Relaxed structures: I4/mcm CuAl2(101) on P-421c Pd4Se(110)

4 cells of CuAl2(101) on 2 of Pd4Se(110), with [13-1] along [1-11]; the film is strained by −3.8% and −4.5% in the plane and +4.9% along its normal. The learned potential PET-MAD placed the film on the substrate, for up to three pairs of terminations. DFT then relaxed up to 6 Å on each side of the interface, with the rest of the substrate held and the rest of the film rigid, and the same atoms of each slab alone.

The interface (56 Al, 28 Cu, 64 Pd and 16 Se atoms), relaxed in r2SCAN+rVV10:
164
Lattice="5.6772 7.4317 0 -5.6772 7.4317 0 0 0 40.32" pbc="T T F"
Pd -0.834 2.279 6.635
Pd -3.669 8.867 6.636
Pd 2.008 8.867 6.636
Pd -0.834 9.711 6.635
Se -2.813 3.752 6.77
Se 2.864 3.752 6.77
Se -5.647 7.4 6.762
Se 0.03 7.4 6.762
Pd -0.891 5.223 7.428
Pd -3.727 5.933 7.429
Pd 1.951 5.933 7.429
Pd -0.891 12.655 7.428
Pd 0.981 3.301 8.403
Pd -1.854 7.85 8.405
Pd 3.823 7.85 8.405
Pd 0.981 10.733 8.403
Pd -1.933 3.244 9.102
Pd -4.774 7.907 9.101
Pd 0.903 7.907 9.101
Pd -1.933 10.675 9.102
Pd -3.703 5.209 10.138
Pd 1.975 5.209 10.138
Pd -0.864 5.937 10.14
Pd -0.864 13.369 10.14
Se -0.01 3.7 10.606
Se -2.851 7.448 10.605
Se 2.826 7.448 10.605
Se -0.01 11.131 10.606
Pd -0.883 1.47 11.114
Pd -0.883 8.902 11.114
Pd -3.719 9.677 11.117
Pd 1.958 9.677 11.117
Pd -1.958 4.236 12.082
Pd -4.797 6.912 12.082
Pd 0.88 6.912 12.082
Pd -1.959 11.668 12.082
Pd 0.88 4.236 12.85
Pd -1.959 6.912 12.85
Pd 3.719 6.912 12.85
Pd 0.88 11.668 12.85
Pd -0.88 2.242 13.804
Pd -3.719 8.905 13.804
Pd 1.958 8.905 13.804
Pd -0.88 9.674 13.804
Se 0 0 14.324
Se -2.839 3.716 14.324
Se 2.839 3.716 14.324
Se 0 7.432 14.324
Pd -0.88 5.19 14.844
Pd -3.719 5.958 14.844
Pd 1.958 5.958 14.844
Pd -0.88 12.621 14.844
Pd 0.874 3.346 15.736
Pd -1.838 7.611 15.828
Pd 3.769 7.9 15.891
Pd 1.083 11.221 16.326
Pd -4.457 8.203 16.398
Pd 0.658 8.644 16.42
Pd -1.947 10.179 16.431
Pd -1.873 3.162 16.546
Pd -2.75 5.521 17.426
Pd -0.211 13.688 17.405
Pd 2.815 5.108 17.462
Se 2.267 7.449 17.73
Se 0.574 3.876 18.048
Pd -0.073 6.367 17.957
Se -0.633 11.426 18.017
Se -2.835 7.81 18.148
Pd -0.502 1.687 18.286
Pd -0.661 8.997 18.904
Pd 2.342 9.579 18.9
Pd 1.361 12.014 19.431
Pd -1.461 4.354 19.504
Pd 3.909 7.006 19.556
Pd -3.515 9.807 19.693
Pd -4.699 7.284 19.763
Pd 1.518 5.234 20.05
Al -0.026 7.151 20.435
Al -1.297 2.099 20.527
Pd -1.383 11.453 20.525
Al 0.631 10.015 20.819
Pd -2.381 6.36 21.339
Pd 2.329 8.393 21.495
Cu -1.581 8.944 21.502
Al 0.59 12.932 21.521
Cu 2.632 11.222 21.64
Al 3.458 5.966 21.717
Al 2.023 3.599 21.764
Al -0.551 4.585 21.768
Cu 5.068 7.677 21.892
Al -3.961 8.276 21.855
Cu 1.276 6.187 22.476
Al 0.591 8.397 23.222
Al -1.365 10.842 23.192
Al -0.3 2.214 23.289
Al -3.164 5.726 23.548
Cu -0.742 6.091 23.718
Cu 3.387 7.593 23.688
Cu 0.856 11.462 23.66
Cu -3.542 9.766 23.786
Al 2.731 9.99 23.867
Al -1.827 8.208 24.037
Al -0.218 13.774 24.004
Al 1.135 4.529 24.193
Al -1.297 4.055 25.344
Al 3.037 5.939 25.427
Al -4.138 7.782 25.363
Al 0.198 9.692 25.45
Cu 2.149 8.26 25.637
Cu -0.686 11.93 25.576
Cu 0.711 2.642 25.688
Cu -2.091 6.368 25.687
Al 4.537 8.48 25.85
Al 0.319 6.668 25.942
Al -2.524 10.352 25.961
Al 1.71 12.192 25.991
Al 1.238 4.522 27.308
Al -1.601 8.238 27.308
Al 2.657 10.096 27.308
Al -0.181 13.812 27.308
Cu -0.618 2.943 27.602
Cu 3.64 4.801 27.602
Cu -3.457 6.659 27.602
Cu 0.801 8.517 27.602
Al -1.493 5.232 27.895
Al 2.765 7.09 27.895
Al -4.332 8.948 27.895
Al -0.074 10.806 27.895
Al 0.314 6.641 29.291
Al 4.572 8.499 29.291
Al -2.525 10.357 29.291
Al 1.733 12.215 29.291
Cu -1.973 3.357 29.552
Cu 2.285 5.215 29.552
Cu -4.811 7.073 29.552
Cu -0.553 8.931 29.552
Al 0.431 3.635 29.856
Al -2.407 7.35 29.856
Al 1.851 9.208 29.856
Al -0.988 12.924 29.856
Al -1.487 5.239 31.215
Al 2.771 7.097 31.215
Al -4.326 8.955 31.215
Al -0.068 10.813 31.215
Cu 0.904 5.518 31.505
Cu 5.162 7.376 31.505
Cu -1.935 9.234 31.505
Cu 2.323 11.092 31.505
Al -1.361 2.25 31.865
Al 2.897 4.108 31.865
Al -4.2 5.965 31.865
Al 0.058 7.823 31.865
Al 0.45 3.711 33.325
Al -2.388 7.427 33.325
Al 1.87 9.285 33.325
Al -0.969 13.001 33.325
Cu -0.492 5.942 33.551
Cu 3.766 7.8 33.551
Cu -3.331 9.658 33.551
Cu 0.927 11.516 33.551
Al -2.321 4.37 33.708
Al 1.936 6.228 33.708
Al -5.16 8.086 33.708
Al -0.902 9.944 33.708

The strained slab of I4/mcm CuAl2(101) alone (56 Al and 28 Cu atoms), relaxed in r2SCAN+rVV10:
84
Lattice="5.6772 7.4317 0 -5.6772 7.4317 0 0 0 25.6" pbc="T T F"
Al 1.431 3.416 6.707
Al -1.41 7.131 6.708
Al 2.85 8.99 6.707
Al 0.01 12.705 6.707
Cu 0.584 5.702 6.928
Cu 4.842 7.56 6.928
Cu -2.255 9.418 6.928
Cu 2.003 11.276 6.928
Al -1.297 4.192 7.215
Al 2.961 6.049 7.216
Al -4.136 7.907 7.216
Al 0.122 9.765 7.216
Al -0.408 2.021 8.602
Al -3.246 5.736 8.603
Al 1.012 7.594 8.603
Al -1.827 11.31 8.603
Cu -0.822 6.004 8.959
Cu 3.436 7.862 8.959
Cu -3.661 9.72 8.958
Cu 0.597 11.578 8.959
Al 1.115 4.566 9.219
Al -1.724 8.281 9.219
Al 2.534 10.139 9.219
Al -0.304 13.855 9.219
Al -1.304 4.099 10.532
Al 2.954 5.957 10.532
Al -4.143 7.815 10.532
Al 0.115 9.673 10.532
Cu 0.663 2.681 10.884
Cu -2.175 6.397 10.884
Cu 2.082 8.255 10.884
Cu -0.756 11.971 10.884
Al 0.24 6.646 11.156
Al 4.498 8.504 11.156
Al -2.599 10.362 11.156
Al 1.659 12.22 11.156
Al 1.168 4.541 12.507
Al -1.671 8.257 12.507
Al 2.587 10.115 12.507
Al -0.252 13.831 12.507
Cu -0.688 2.963 12.801
Cu 3.57 4.821 12.801
Cu -3.527 6.679 12.801
Cu 0.731 8.537 12.801
Al -1.564 5.251 13.094
Al 2.694 7.109 13.094
Al -4.402 8.967 13.094
Al -0.144 10.825 13.094
Al 0.243 6.66 14.49
Al 4.501 8.518 14.49
Al -2.595 10.376 14.49
Al 1.663 12.234 14.49
Cu -2.043 3.376 14.751
Cu 2.215 5.234 14.751
Cu -4.881 7.092 14.751
Cu -0.624 8.95 14.751
Al 0.361 3.654 15.055
Al -2.478 7.37 15.055
Al 1.78 9.228 15.055
Al -1.058 12.944 15.055
Al -1.557 5.258 16.414
Al 2.701 7.116 16.414
Al -4.396 8.974 16.414
Al -0.138 10.832 16.414
Cu 0.834 5.538 16.704
Cu 5.092 7.396 16.704
Cu -2.005 9.254 16.704
Cu 2.253 11.112 16.704
Al -1.431 2.269 17.064
Al 2.827 4.127 17.064
Al -4.27 5.985 17.064
Al -0.012 7.843 17.064
Al 0.38 3.73 18.524
Al -2.458 7.446 18.524
Al 1.799 9.304 18.524
Al -1.039 13.02 18.524
Cu -0.562 5.961 18.75
Cu 3.696 7.819 18.75
Cu -3.401 9.677 18.75
Cu 0.857 11.535 18.75
Al 0.447 0.674 18.907
Al -2.392 4.39 18.907
Al 1.866 6.248 18.907
Al -0.972 9.963 18.907

The interface (56 Al, 28 Cu, 64 Pd and 16 Se atoms), relaxed in r2SCAN+rVV10:
164
Lattice="5.6772 7.4317 0 -5.6772 7.4317 0 0 0 40.32" pbc="T T F"
Pd -1.48 3.342 6.55
Pd -4.321 7.814 6.549
Pd 1.356 7.814 6.549
Pd -1.48 10.774 6.55
Se 1.004 3.515 7.059
Se -1.835 7.636 7.053
Se 3.842 7.636 7.053
Se 1.004 10.947 7.059
Pd -3.144 5.466 7.279
Pd 2.533 5.466 7.279
Pd -0.307 5.689 7.284
Pd -0.307 13.121 7.284
Pd -0.196 1.711 8.325
Pd -0.196 9.143 8.325
Pd -3.033 9.44 8.326
Pd 2.644 9.44 8.326
Pd -1.686 4.268 9.209
Pd -4.521 6.882 9.209
Pd 1.156 6.882 9.209
Pd -1.686 11.7 9.209
Pd 1.04 4.081 9.587
Pd -1.795 7.066 9.589
Pd 3.883 7.066 9.589
Pd 1.04 11.513 9.587
Pd -0.878 2.248 10.868
Pd -3.717 8.9 10.869
Pd 1.961 8.9 10.869
Pd -0.878 9.68 10.868
Se 0 0 11.278
Se -2.839 3.716 11.278
Se 2.839 3.716 11.278
Se 0 7.432 11.278
Pd -0.88 5.19 11.798
Pd -3.719 5.958 11.798
Pd 1.958 5.958 11.798
Pd -0.88 12.621 11.798
Pd 0.88 3.196 12.752
Pd -1.959 7.952 12.752
Pd 3.719 7.952 12.752
Pd 0.88 10.628 12.752
Pd -1.959 3.196 13.52
Pd -4.797 7.952 13.52
Pd 0.88 7.952 13.52
Pd -1.959 10.628 13.52
Pd -3.719 5.19 14.474
Pd 1.958 5.19 14.474
Pd -0.88 5.958 14.474
Pd -0.88 13.39 14.474
Se 0.058 3.69 14.967
Se -2.804 7.444 14.983
Se 2.86 7.447 15.002
Se 0.021 11.13 14.963
Pd 1.937 9.687 15.54
Pd -3.755 9.605 15.602
Pd -0.922 1.516 15.658
Pd -0.88 8.929 15.681
Pd -2.006 11.678 16.326
Pd -1.9 4.29 16.376
Pd 0.862 6.802 16.417
Pd -4.825 6.905 16.425
Pd 3.566 6.847 17.341
Pd -2.179 6.877 17.346
Pd 0.575 11.649 17.347
Pd 0.766 4.053 17.351
Pd 1.605 8.799 18.215
Se 2.716 10.945 18.292
Se -2.678 10.98 18.443
Pd -3.909 8.859 18.467
Pd -1.013 1.997 18.552
Se -0.13 6.917 18.581
Se -0.018 14.474 18.656
Pd -1.114 9.126 19.271
Pd -1.191 4.772 19.538
Pd 1.668 5.397 19.596
Pd -3.463 6.5 19.963
Pd 1.089 10.971 20.125
Pd 3.349 7.632 20.18
Pd -1.264 12.425 20.177
Pd 0.673 2.906 20.612
Al 1.021 8.519 20.657
Al -3.04 8.726 20.947
Al -1.795 2.432 21.122
Pd -1.055 7.263 21.541
Cu 0.229 0.616 21.625
Al 2.608 4.141 21.605
Al 0.702 13.004 21.611
Cu -1.011 10.135 21.677
Cu -2.633 4.745 21.753
Al -0.196 4.88 21.896
Cu 1.647 6.498 21.876
Al 4.017 6.564 22.299
Al 1.339 10.453 22.496
Al 0.746 2.593 23.243
Al -2.273 6.58 23.532
Al 2.142 8.227 23.538
Al -0.724 11.871 23.62
Cu 4.541 8.563 23.691
Cu -2.541 10.299 23.704
Cu 0.249 6.582 23.796
Al -0.593 8.866 23.805
Al -2.005 3.399 23.892
Cu 1.724 12.331 23.871
Al -4.944 7.11 24.023
Al 2.227 5.209 24.06
Al -0.234 4.747 25.385
Al 4.05 6.646 25.364
Al -3.053 8.5 25.381
Al 1.177 10.317 25.367
Cu 1.763 3.347 25.643
Cu -1.064 7.087 25.702
Cu 3.208 8.96 25.695
Cu 0.351 12.65 25.755
Al -0.073 1.76 25.931
Al 1.339 7.335 26.009
Al -1.524 11.023 26.038
Al -2.9 5.458 26.054
Al -1.977 3.364 27.337
Al 2.281 5.222 27.337
Al -4.815 7.08 27.337
Al -0.558 8.938 27.337
Cu 0.425 3.643 27.631
Cu -2.413 7.359 27.631
Cu 1.844 9.217 27.631
Cu -0.994 12.933 27.631
Al -0.45 5.932 27.924
Al 3.808 7.79 27.924
Al -3.289 9.648 27.924
Al 0.969 11.506 27.924
Al -0.063 1.767 29.32
Al -2.901 5.483 29.32
Al 1.357 7.341 29.32
Al -1.482 11.057 29.32
Cu -0.929 4.057 29.581
Cu 3.329 5.915 29.581
Cu -3.768 7.773 29.581
Cu 0.49 9.631 29.581
Al 1.475 4.335 29.886
Al -1.364 8.05 29.886
Al 2.894 9.908 29.886
Al 0.055 13.624 29.886
Al -0.444 5.939 31.245
Al 3.814 7.797 31.245
Al -3.282 9.655 31.245
Al 0.976 11.513 31.245
Cu -2.311 4.361 31.534
Cu 1.947 6.219 31.534
Cu -5.149 8.077 31.534
Cu -0.892 9.934 31.534
Al -0.318 2.95 31.894
Al -3.156 6.665 31.894
Al 1.102 8.523 31.894
Al -1.737 12.239 31.894
Al 1.494 4.411 33.355
Al -1.345 8.127 33.355
Al 2.913 9.985 33.355
Al 0.074 13.701 33.355
Cu 0.551 6.642 33.581
Cu 4.809 8.5 33.581
Cu -2.287 10.358 33.581
Cu 1.971 12.216 33.581
Al -1.278 5.07 33.737
Al 2.98 6.928 33.737
Al -4.117 8.786 33.737
Al 0.141 10.644 33.737

The interface (56 Al, 28 Cu, 64 Pd and 16 Se atoms), relaxed in r2SCAN+rVV10:
164
Lattice="5.6772 7.4317 0 -5.6772 7.4317 0 0 0 40.96" pbc="T T F"
Pd 1.161 2.871 6.687
Pd -1.701 8.278 6.686
Pd 3.976 8.278 6.686
Pd 1.161 10.303 6.687
Pd -1.92 3.401 7.33
Pd -4.772 7.755 7.335
Pd 0.905 7.755 7.335
Pd -1.92 10.833 7.33
Pd -3.744 5.196 8.204
Pd 1.933 5.196 8.204
Pd -0.908 5.951 8.205
Pd -0.908 13.383 8.205
Se 0.054 3.716 8.639
Se -2.792 7.431 8.639
Se 2.885 7.431 8.639
Se 0.054 11.148 8.639
Pd -0.799 1.501 9.275
Pd -0.799 8.933 9.275
Pd -3.634 9.652 9.278
Pd 2.044 9.652 9.278
Pd -1.916 4.25 10.217
Pd -4.756 6.901 10.216
Pd 0.921 6.901 10.216
Pd -1.916 11.682 10.217
Pd 0.891 4.204 10.935
Pd -1.945 6.946 10.934
Pd 3.732 6.946 10.934
Pd 0.891 11.636 10.935
Pd -0.88 2.242 11.907
Pd -3.719 8.905 11.907
Pd 1.958 8.905 11.907
Pd -0.88 9.674 11.907
Se 0 0 12.427
Se -2.839 3.716 12.427
Se 2.839 3.716 12.427
Se 0 7.432 12.427
Pd -0.88 5.19 12.947
Pd -3.719 5.958 12.947
Pd 1.958 5.958 12.947
Pd -0.88 12.621 12.947
Pd 0.88 3.196 13.901
Pd -1.959 7.952 13.901
Pd 3.719 7.952 13.901
Pd 0.88 10.628 13.901
Pd -1.959 3.196 14.669
Pd -4.797 7.952 14.669
Pd 0.88 7.952 14.669
Pd -1.959 10.628 14.669
Pd -3.702 5.204 15.664
Pd 1.99 5.16 15.674
Pd -0.879 5.965 15.683
Pd -0.883 13.399 15.683
Se 0.001 3.746 16.096
Se 2.777 7.394 16.117
Se 0.002 11.182 16.118
Se -2.873 7.461 16.158
Pd 1.888 9.713 16.425
Pd -0.841 1.409 16.506
Pd -0.938 8.99 16.794
Pd -3.76 9.712 16.762
Pd -2.022 4.02 17.656
Pd -4.751 6.926 17.741
Pd -1.776 11.635 17.746
Pd 0.937 7.189 17.766
Pd -1.909 6.694 18.29
Pd 0.881 4.347 18.38
Pd 3.705 6.813 18.439
Se 4.036 9.274 18.784
Pd 1.502 9.785 19.033
Se -2.996 10.131 19.192
Se -0.082 6.124 19.772
Pd -0.909 8.736 19.838
Pd -3.455 5.063 19.889
Se -0.083 13.847 19.977
Pd -3.638 7.954 20.236
Pd -0.365 11.389 20.269
Pd 2.715 4.878 20.377
Pd 1.991 7.721 20.697
Pd -0.037 2.375 20.762
Al 3.009 10.292 20.827
Al 0.494 9.489 21.78
Pd -1.264 4.669 21.876
Al 4.293 7.89 21.9
Al -3.009 6.372 21.951
Al 1.272 4.004 22.165
Cu -1.784 8.441 22.258
Cu 1.385 11.717 22.27
Al 0.166 6.748 22.359
Cu 2.549 6.127 22.523
Al -1.179 12.077 22.474
Al -4.319 8.695 22.57
Cu 3.302 10.139 23.261
Al 2.183 8.096 23.937
Al 0.754 13.768 23.906
Al -2.069 10.099 24.062
Al -0.529 4.524 24.186
Cu -2.986 4.862 24.218
Cu -0.205 8.458 24.177
Cu 4.077 6.519 24.261
Cu 1.216 2.862 24.398
Al 0.772 10.707 24.437
Al -0.674 1.379 24.526
Al -2.164 7.132 24.562
Al 2.11 5.13 24.709
Al 0.269 6.599 25.918
Al -3.969 8.404 25.948
Al 3.154 10.298 25.892
Al -1.053 12.065 25.882
Cu -1.697 5.156 26.243
Cu 1.183 8.865 26.172
Cu -0.271 14.397 26.195
Cu -3.073 10.695 26.278
Al -4.087 5.379 26.486
Al 3.008 7.246 26.507
Al -1.22 9.086 26.498
Al 0.178 3.518 26.607
Al -0.761 1.415 27.863
Al 2.078 5.131 27.863
Al -2.18 6.989 27.863
Al 0.659 10.705 27.863
Cu -0.324 5.41 28.157
Cu -4.582 7.268 28.157
Cu 2.515 9.126 28.157
Cu -1.743 10.984 28.157
Al -2.287 3.983 28.45
Al 0.551 7.699 28.45
Al -3.707 9.557 28.45
Al -0.868 13.273 28.45
Al 0.164 3.534 29.846
Al -4.094 5.392 29.846
Al 3.002 7.25 29.846
Al -1.256 9.108 29.846
Cu 1.03 5.824 30.107
Cu -3.227 7.682 30.107
Cu 3.869 9.54 30.107
Cu -0.389 11.398 30.107
Al 0.046 0.528 30.412
Al 2.884 4.244 30.412
Al -1.373 6.102 30.412
Al 1.465 9.817 30.412
Al -2.294 3.99 31.771
Al 0.545 7.706 31.771
Al -3.713 9.564 31.771
Al -0.875 13.28 31.771
Cu -0.427 2.412 32.06
Cu 2.412 6.128 32.06
Cu -1.846 7.985 32.06
Cu 0.993 11.701 32.06
Al 0.419 4.717 32.42
Al -3.839 6.575 32.42
Al 3.257 8.432 32.42
Al -1.001 10.29 32.42
Al 0.027 0.604 33.88
Al 2.865 4.32 33.88
Al -1.392 6.178 33.88
Al 1.446 9.894 33.88
Cu 0.969 2.835 34.107
Cu -3.289 4.693 34.107
Cu 3.808 6.551 34.107
Cu -0.45 8.409 34.107
Al -1.459 3.121 34.263
Al 1.379 6.837 34.263
Al -2.879 8.695 34.263
Al -0.04 12.411 34.263
